Relaxed point defects in ZrO2 (P21/c)

Each is one defect in a periodic cell, named by the atoms that it adds and removes. Nearby atoms may have rearranged, and its site needn't be the most stable one. Unless it was free, the lattice is the bulk crystal's, which may come from another functional.

Ti in place of one Zr atom (O96TiZr47, charge +2), loosely relaxed in r2SCAN:
144
Lattice="-4.2926 10.4509 -5.2517 -4.2926 -10.4509 -5.2517 -6.8782 0 10.5326" pbc="T T T"
Ti -7.794 0.004 -8.973
O -9.187 1.265 -7.974
O -8.719 -1.288 -7.775
O -6.703 1.187 -7.4
O -6.928 -4.332 -7.064
Zr -10.372 -0.21 -6.758
Zr -8.118 -2.831 -6.334
Zr -8.184 2.461 -6.343
O -6.433 -1.619 -6.056
O -6.439 3.546 -6.038
O -4.542 -3.96 -5.374
O -4.524 1.244 -5.395
O -9.705 1.292 -5.353
O -4.539 6.497 -5.361
O -9.217 -1.262 -5.137
O -7.264 1.568 -4.643
O -7.339 -3.496 -4.463
O -7.359 6.93 -4.441
Zr -5.637 2.819 -4.173
Zr -5.591 -7.653 -4.133
Zr -10.788 -2.387 -4.132
Zr -5.628 -2.385 -4.143
Zr -5.66 8.037 -4.139
Zr -8.539 -5.01 -3.727
Zr -3.39 -5.004 -3.73
Zr -8.539 0.213 -3.727
Zr -3.382 0.21 -3.726
Zr -8.561 5.435 -3.7
Zr -3.408 5.434 -3.726
O -6.812 -6.128 -3.441
O -11.981 -0.864 -3.41
O -6.838 -0.92 -3.395
O -6.861 4.271 -3.405
O -4.947 1.343 -2.751
O -10.118 -3.881 -2.731
O -4.97 -3.876 -2.74
O -10.113 1.339 -2.725
O -4.972 6.589 -2.724
O -4.508 -6.563 -2.514
O -9.643 -1.334 -2.499
O -4.482 -1.339 -2.509
O -9.673 3.876 -2.48
O -4.488 3.886 -2.51
O -7.743 0.941 -1.869
O -7.79 -4.332 -1.818
O -2.637 -4.336 -1.826
O -2.608 0.881 -1.813
O -7.785 6.102 -1.812
O -12.977 0.886 -1.726
Zr -6.088 -5.431 -1.523
Zr -11.228 -0.208 -1.501
Zr -6.053 -0.219 -1.516
Zr -6.063 4.991 -1.509
Zr -8.982 -2.815 -1.091
Zr -3.829 -2.833 -1.099
Zr -8.973 2.389 -1.09
Zr -3.808 2.394 -1.101
Zr -8.985 7.605 -1.088
O -7.264 -6.944 -0.778
O -12.412 -1.739 -0.792
O -7.262 -1.708 -0.779
O -2.076 -1.741 -0.803
O -7.263 3.506 -0.776
O -2.046 3.453 -0.809
O -7.257 8.712 -0.794
O -12.466 3.383 -0.651
O -5.4 -3.965 -0.104
O -10.566 -3.936 -0.099
O -10.576 1.282 -0.078
O -5.372 1.273 -0.107
O -10.561 6.477 -0.094
O -5.393 6.492 -0.103
O -10.076 -6.479 0.124
O -4.916 -6.51 0.125
O -10.088 -1.261 0.135
O -4.91 -1.276 0.126
O -4.905 3.947 0.121
O -10.086 3.947 0.156
O -8.239 -8.718 0.846
O -13.388 -3.495 0.835
O -8.216 -3.503 0.826
O -8.21 1.714 0.808
O -3.008 1.69 0.804
O -8.223 6.969 0.832
Zr -6.521 -7.626 1.128
Zr -11.681 -2.398 1.101
Zr -6.485 -2.403 1.12
Zr -6.484 2.832 1.115
Zr -11.566 2.859 1.207
Zr -9.414 -4.99 1.529
Zr -9.379 0.21 1.529
Zr -4.251 0.216 1.536
Zr -9.393 5.459 1.544
O -13.55 1.671 1.739
O -12.975 -0.857 1.814
O -7.68 -0.899 1.842
O -2.526 -0.902 1.849
O -7.678 4.345 1.832
O -7.729 -6.149 1.893
O -12.819 4.352 1.852
O -10.984 -3.877 2.525
O -5.856 -3.911 2.54
O -10.94 1.337 2.532
O -5.824 1.336 2.521
O -10.98 6.569 2.535
O -10.53 -6.561 2.73
O -10.564 -1.342 2.747
O -5.342 3.882 2.748
O -5.345 -1.357 2.759
O -10.493 3.88 2.77
O -10.509 9.11 2.791
O -3.487 0.895 3.448
O -8.681 -4.396 3.488
O -8.646 0.859 3.462
O -8.65 6.105 3.458
Zr -12.009 -0.245 3.739
Zr -6.91 5.016 3.736
Zr -6.958 -5.479 3.78
Zr -12.1 -5.432 3.754
Zr -6.916 -0.227 3.751
Zr -12.091 5.02 3.765
Zr -9.908 -7.998 4.067
Zr -9.833 -2.845 4.176
Zr -9.818 2.382 4.176
Zr -4.695 2.397 4.165
Zr -9.836 7.602 4.168
O -8.113 -1.75 4.457
O -8.108 3.493 4.45
O -11.187 -9.216 5.229
O -6.261 1.269 5.154
O -10.904 -6.514 5.391
O -10.926 -1.284 5.384
O -5.786 -1.275 5.398
O -10.956 3.941 5.393
O -10.937 9.2 5.453
O -9.09 -3.493 6.085
O -9.091 1.736 6.085
Zr -7.374 2.84 6.346
Zr -7.357 -2.4 6.382
Zr -5.125 0.207 6.804
O -8.532 -0.879 7.104
O -8.556 4.356 7.086
O -6.714 1.352 7.772
Zr -7.776 -0.217 9.019

Ca in place of one Zr atom (CaO48Zr23, charge +2), loosely relaxed in r2SCAN:
72
Lattice="6.0163 -5.2254 -5.2712 6.0163 5.2254 -5.2712 3.4307 0 10.5131" pbc="T T T"
O 8.479 0.811 -7.059
Zr 10.216 -0.253 -6.784
Zr 7.311 2.392 -6.39
O 9.006 -1.854 -5.921
O 10.885 1.259 -5.34
O 6.146 3.81 -5.288
O 6.303 -1.304 -5.169
O 11.428 -1.254 -5.164
O 8.08 1.733 -4.436
Zr 9.999 -2.368 -4.121
Zr 9.804 2.816 -4.15
Zr 6.877 0.201 -3.761
Zr 12.102 0.24 -3.771
O 8.066 -3.274 -3.475
O 8.668 -0.877 -3.448
O 5.331 1.293 -2.757
O 10.519 1.342 -2.747
O 5.262 -3.87 -2.616
O 5.809 -1.321 -2.552
O 10.999 -1.323 -2.541
O 5.695 3.792 -2.484
O 8.027 -3.774 -2.149
O 12.924 0.978 -1.952
O 7.709 0.92 -1.863
O 2.472 0.874 -1.754
Zr 14.582 -0.234 -1.568
Zr 4.201 -0.203 -1.543
Zr 9.425 -0.178 -1.541
Zr 6.309 -2.774 -1.108
Zr 6.477 2.393 -1.148
O 3.04 -1.754 -0.805
O 8.115 -1.641 -0.84
O 8.162 3.634 -0.847
O 4.898 1.283 -0.115
O 10.096 1.284 -0.143
O 5.372 -1.281 0.084
O 10.495 -1.284 0.071
O 7.338 -3.673 0.526
O 7.283 1.7 0.733
O 12.467 1.651 0.766
Zr 8.96 -2.44 1.007
Zr 8.979 2.835 1.062
Ca 0.794 0.047 1.48
Zr 6.099 0.21 1.483
Zr 11.202 0.208 1.497
O 7.739 -0.983 1.79
O 7.751 4.272 1.841
O 12.848 -0.971 1.876
O 2.771 -0.837 1.859
O 9.635 -3.897 2.411
O 4.586 1.342 2.492
O 9.626 1.34 2.47
O 10.072 -1.351 2.671
O 10.123 3.879 2.68
O 5.061 -1.349 2.754
O 6.882 0.923 3.378
Zr 3.54 -0.258 3.69
Zr 8.536 -0.218 3.713
Zr 10.681 -2.772 4.002
Zr 5.657 2.398 4.146
Zr 5.682 -2.849 4.154
O 7.36 -1.696 4.485
O 7.236 3.611 4.496
O 9.278 -3.892 5.048
O 9.187 1.211 5.131
O 4.078 1.257 5.087
O 4.548 -1.289 5.341
O 6.395 1.681 6.039
Zr 8.088 2.809 6.348
Zr 8.159 -2.441 6.363
Zr 5.197 0.182 6.759
O 6.901 -0.927 7.088

Ca in place of one Zr atom (CaO48Zr23, charge +1, atomic moments summing to 0.9 μB), loosely relaxed in r2SCAN:
72
Lattice="6.0163 -5.2254 -5.2712 6.0163 5.2254 -5.2712 3.4307 0 10.5131" pbc="T T T"
O 8.439 0.792 -6.987
Zr 10.194 -0.255 -6.787
Zr 7.302 2.419 -6.355
O 9.02 -1.829 -5.96
O 10.894 1.258 -5.327
O 6.28 -1.311 -5.158
O 6.154 3.845 -5.247
O 11.446 -1.24 -5.149
O 8.053 1.893 -4.319
Zr 9.916 2.716 -4.253
Zr 10.014 -2.326 -4.157
Ca 6.681 -5.12 -3.679
Zr 6.93 0.184 -3.75
Zr 12.125 0.234 -3.711
O 8.653 -0.967 -3.456
O 5.356 1.262 -2.775
O 10.514 1.334 -2.747
O 5.151 -3.827 -2.622
O 5.866 -1.355 -2.551
O 11.025 -1.305 -2.523
O 5.665 3.747 -2.456
O 7.721 -4.321 -1.808
O 7.677 0.816 -1.824
O 2.518 0.881 -1.784
O 12.853 0.914 -1.825
Zr 4.276 -0.216 -1.536
Zr 9.409 -0.232 -1.532
Zr 14.576 -0.219 -1.535
Zr 6.487 -2.85 -1.14
Zr 6.529 2.362 -1.15
O 8.253 3.499 -0.959
O 3.066 -1.763 -0.805
O 8.233 -1.753 -0.832
O 4.981 1.286 -0.136
O 10.054 1.282 -0.138
O 5.424 -1.278 0.075
O 10.532 -1.255 0.111
O 7.218 -3.465 0.801
O 2.539 1.158 0.816
O 12.366 1.74 0.802
O 7.249 1.767 0.808
Zr 8.939 -2.38 1.076
Zr 8.981 2.827 1.073
O 2.945 -0.071 1.197
Zr 6.05 0.227 1.508
Zr 11.194 0.23 1.52
O 7.741 -0.878 1.808
O 12.882 -0.902 1.838
O 7.825 4.366 1.794
O 9.639 -3.887 2.47
O 9.609 1.358 2.492
O 4.522 1.415 2.556
O 10.068 -1.352 2.713
O 4.746 -1.321 2.665
O 10.138 3.88 2.717
O 6.791 0.867 3.442
Zr 8.504 -0.213 3.733
Zr 3.403 -0.097 3.818
Zr 10.697 -2.801 4.039
Zr 5.598 -2.817 4.149
Zr 5.644 2.42 4.177
O 7.309 -1.707 4.452
O 7.291 3.537 4.454
O 9.24 -3.882 5.084
O 9.21 1.216 5.142
O 4.05 1.283 5.177
O 4.536 -1.247 5.365
O 6.377 1.716 6.071
Zr 8.106 -2.42 6.369
Zr 8.093 2.791 6.359
Zr 5.209 0.196 6.805
O 6.935 -0.887 7.096

Ca in place of one Zr atom (CaO96Zr47, charge -2), relaxed in r2SCAN:
144
Lattice="-4.2926 10.4509 -5.2517 -4.2926 -10.4509 -5.2517 -6.8782 0 10.5326" pbc="T T T"
Ca -7.694 0.164 -8.982
O -8.876 -1.443 -7.721
O -6.928 -4.364 -7.064
O -6.895 0.887 -6.915
Zr -10.332 -0.213 -6.782
Zr -8.123 -2.848 -6.36
Zr -8.115 2.359 -6.357
O -6.384 -1.769 -6.068
O -6.381 3.493 -6.061
O -4.613 -9.121 -5.453
O -4.531 -3.955 -5.369
O -4.512 1.272 -5.356
O -4.54 6.456 -5.372
O -9.695 1.25 -5.317
O -9.203 -1.276 -5.116
O -7.364 -3.493 -4.418
O -7.387 1.774 -4.376
O -7.369 6.961 -4.434
Zr -5.63 -2.397 -4.158
Zr -5.628 2.822 -4.154
Zr -5.625 8.057 -4.162
Zr -5.592 -7.662 -4.142
Zr -10.776 -2.398 -4.142
Zr -8.529 -5.024 -3.72
Zr -3.385 -5.007 -3.731
Zr -8.549 0.218 -3.713
Zr -3.39 0.216 -3.733
Zr -8.538 5.438 -3.729
Zr -3.387 5.437 -3.737
O -6.801 -6.113 -3.438
O -11.951 -0.874 -3.429
O -6.813 -0.87 -3.445
O -6.806 4.356 -3.441
O -4.97 6.522 -2.756
O -10.11 -3.889 -2.734
O -4.97 -3.884 -2.745
O -10.123 1.342 -2.71
O -4.977 1.334 -2.741
O -5.084 -9.044 -2.644
O -4.449 -6.557 -2.517
O -9.637 -1.354 -2.494
O -4.493 -1.35 -2.517
O -9.626 3.875 -2.506
O -4.483 3.86 -2.512
O -7.786 -4.371 -1.797
O -2.636 -4.35 -1.809
O -12.941 0.853 -1.787
O -7.801 0.851 -1.78
O -2.651 0.862 -1.814
O -7.79 6.087 -1.798
Zr -6.045 -5.463 -1.53
Zr -11.215 -0.231 -1.496
Zr -6.057 -0.223 -1.522
Zr -6.052 4.998 -1.527
Zr -8.971 -2.846 -1.093
Zr -3.828 -2.836 -1.105
Zr -8.977 2.389 -1.083
Zr -3.812 2.385 -1.099
Zr -8.961 7.619 -1.088
O -7.233 -6.982 -0.813
O -12.386 -1.762 -0.806
O -7.237 -1.757 -0.819
O -2.155 -1.715 -0.822
O -7.236 3.47 -0.817
O -2.106 3.498 -0.818
O -7.244 8.705 -0.801
O -10.525 -3.984 -0.106
O -5.405 -3.967 -0.114
O -10.542 1.258 -0.093
O -5.401 1.262 -0.113
O -10.542 6.497 -0.095
O -5.397 6.484 -0.112
O -10.058 -6.508 0.134
O -4.918 -6.497 0.119
O -10.051 -1.28 0.128
O -4.926 -1.271 0.118
O -10.044 3.962 0.124
O -4.916 3.953 0.118
O -8.218 -8.706 0.837
O -13.379 -3.489 0.842
O -8.22 -3.485 0.834
O -8.219 1.738 0.836
O -3.082 1.75 0.829
O -13.356 1.872 0.802
O -8.217 6.959 0.837
Zr -6.479 -7.626 1.115
Zr -11.626 -2.394 1.139
Zr -6.487 -2.4 1.11
Zr -11.663 2.825 1.104
Zr -6.487 2.825 1.109
Zr -9.399 -5.019 1.545
Zr -4.249 0.214 1.527
Zr -9.406 5.437 1.549
Zr -9.41 0.209 1.552
O -7.652 -6.085 1.803
O -7.653 -0.864 1.811
O -2.532 -0.867 1.798
O -7.665 4.349 1.816
O -12.797 4.399 1.816
O -12.667 -0.906 1.875
O -10.973 -3.892 2.537
O -5.813 -3.883 2.517
O -10.96 1.349 2.542
O -5.83 1.344 2.517
O -10.973 6.577 2.535
O -5.34 -1.354 2.748
O -10.48 9.108 2.733
O -10.492 -6.573 2.764
O -10.391 -1.359 2.783
O -10.489 3.886 2.772
O -5.34 3.872 2.751
O -8.636 -4.349 3.456
O -3.53 0.838 3.467
O -8.632 0.873 3.465
O -8.648 6.078 3.466
Zr -6.901 -5.44 3.738
Zr -12.093 -0.225 3.739
Zr -6.908 -0.223 3.739
Zr -6.918 4.999 3.742
Zr -12.072 -5.455 3.758
Zr -12.076 4.994 3.753
Zr -9.825 -8.071 4.201
Zr -9.826 -2.832 4.174
Zr -9.835 2.387 4.174
Zr -4.674 2.384 4.159
Zr -9.849 7.625 4.177
O -8.07 -6.95 4.405
O -8.081 -1.746 4.455
O -8.091 3.474 4.454
O -6.246 1.264 5.146
O -11.007 9.078 5.284
O -10.93 -6.477 5.386
O -10.933 -1.272 5.393
O -5.76 -1.269 5.375
O -10.915 3.941 5.395
O -9.079 -3.473 6.098
O -9.066 1.732 6.096
Zr -7.341 -2.388 6.375
Zr -7.338 2.824 6.381
Zr -5.105 0.214 6.791
O -8.532 -0.872 7.081
O -8.529 4.343 7.084
O -6.672 1.331 7.761
Zr -7.771 -0.221 9.015

Ca in place of one Zr atom (CaO96Zr47), loosely relaxed in r2SCAN:
144
Lattice="-4.2926 10.4509 -5.2517 -4.2926 -10.4509 -5.2517 -6.8782 0 10.5326" pbc="T T T"
Ca -7.72 0.076 -9.007
O -8.877 -1.425 -7.72
O -6.694 1.078 -7.174
O -6.931 -4.329 -7.068
Zr -10.355 -0.205 -6.77
Zr -8.145 -2.828 -6.358
Zr -8.142 2.461 -6.402
O -6.421 -1.643 -6.076
O -6.415 3.561 -6.034
O -4.448 -9.108 -5.43
O -4.541 -3.959 -5.368
O -4.504 1.232 -5.363
O -4.548 6.454 -5.361
O -9.694 1.276 -5.326
O -9.215 -1.262 -5.114
O -7.315 1.657 -4.547
O -7.354 -3.485 -4.447
O -7.38 6.935 -4.435
Zr -5.642 -2.379 -4.152
Zr -5.636 2.816 -4.167
Zr -5.658 8.046 -4.153
Zr -5.596 -7.648 -4.131
Zr -10.787 -2.377 -4.134
Zr -8.539 -5.008 -3.732
Zr -3.392 -4.988 -3.729
Zr -8.551 0.225 -3.725
Zr -3.389 0.211 -3.716
Zr -8.557 5.43 -3.704
Zr -3.406 5.437 -3.741
O -6.819 -6.115 -3.441
O -6.835 -0.889 -3.417
O -11.968 -0.85 -3.407
O -6.85 4.291 -3.408
O -10.121 -3.881 -2.74
O -4.983 -3.854 -2.741
O -10.132 1.337 -2.699
O -4.965 1.339 -2.74
O -4.983 6.525 -2.748
O -5.052 -9.045 -2.638
O -4.497 -6.495 -2.516
O -9.649 -1.341 -2.493
O -4.498 -1.33 -2.517
O -9.662 3.864 -2.47
O -4.484 3.871 -2.514
O -7.799 -4.345 -1.814
O -2.644 -4.331 -1.817
O -7.782 0.901 -1.821
O -2.621 0.885 -1.819
O -7.79 6.093 -1.801
O -13.004 0.857 -1.688
Zr -6.083 -5.434 -1.523
Zr -11.233 -0.216 -1.482
Zr -6.065 -0.219 -1.516
Zr -6.058 4.991 -1.522
Zr -8.979 -2.821 -1.099
Zr -3.846 -2.827 -1.1
Zr -8.983 2.381 -1.068
Zr -3.808 2.393 -1.102
Zr -8.975 7.604 -1.086
O -7.259 -6.947 -0.777
O -12.389 -1.771 -0.814
O -7.25 -1.74 -0.798
O -2.176 -1.701 -0.812
O -7.263 3.488 -0.789
O -2.076 3.493 -0.817
O -7.262 8.715 -0.787
O -12.463 3.348 -0.629
O -10.527 -3.968 -0.115
O -5.418 -3.969 -0.098
O -5.387 1.273 -0.113
O -10.551 6.468 -0.087
O -5.402 6.496 -0.112
O -10.59 1.273 -0.048
O -10.064 -6.491 0.125
O -4.913 -6.51 0.121
O -10.054 -1.271 0.125
O -4.931 -1.271 0.122
O -4.915 3.956 0.114
O -10.086 3.941 0.173
O -13.396 -3.469 0.849
O -8.215 -3.502 0.844
O -8.217 1.725 0.83
O -3.045 1.728 0.812
O -8.227 6.974 0.846
O -8.229 -8.712 0.854
Zr -6.492 -7.641 1.123
Zr -11.632 -2.411 1.115
Zr -6.479 -2.412 1.122
Zr -6.482 2.83 1.111
Zr -11.588 2.854 1.254
Zr -9.397 -5.009 1.529
Zr -9.374 0.194 1.541
Zr -4.249 0.217 1.526
Zr -9.391 5.46 1.559
O -7.643 -0.875 1.816
O -2.538 -0.871 1.814
O -12.605 -0.847 1.835
O -7.671 4.35 1.818
O -12.772 4.447 1.797
O -7.716 -6.167 1.903
O -13.522 2.026 2.212
O -10.963 -3.895 2.531
O -5.855 -3.923 2.545
O -5.83 1.34 2.513
O -10.968 6.585 2.546
O -10.907 1.333 2.564
O -10.532 -6.561 2.724
O -5.333 -1.372 2.749
O -5.339 3.876 2.743
O -10.487 9.117 2.737
O -10.368 -1.38 2.795
O -10.496 3.875 2.782
O -8.667 -4.433 3.505
O -8.625 0.85 3.478
O -3.526 0.863 3.462
O -8.654 6.073 3.474
Zr -11.934 -0.301 3.73
Zr -6.896 -0.229 3.741
Zr -6.91 5.012 3.731
Zr -6.95 -5.505 3.798
Zr -12.109 -5.421 3.754
Zr -12.091 5.029 3.764
Zr -9.935 -7.997 4.044
Zr -9.796 -2.868 4.189
Zr -9.817 2.372 4.194
Zr -4.684 2.391 4.161
Zr -9.854 7.628 4.18
O -8.062 -1.778 4.446
O -8.092 3.474 4.439
O -6.247 1.265 5.14
O -11.035 9.06 5.275
O -10.893 -6.5 5.389
O -10.906 -1.304 5.394
O -5.762 -1.27 5.384
O -10.93 3.925 5.393
O -9.084 -3.463 6.108
O -9.074 1.732 6.093
Zr -7.365 2.839 6.34
Zr -7.337 -2.394 6.378
Zr -5.117 0.206 6.792
O -8.53 -0.879 7.092
O -8.544 4.361 7.075
O -6.697 1.348 7.73
Zr -7.777 -0.236 9.01
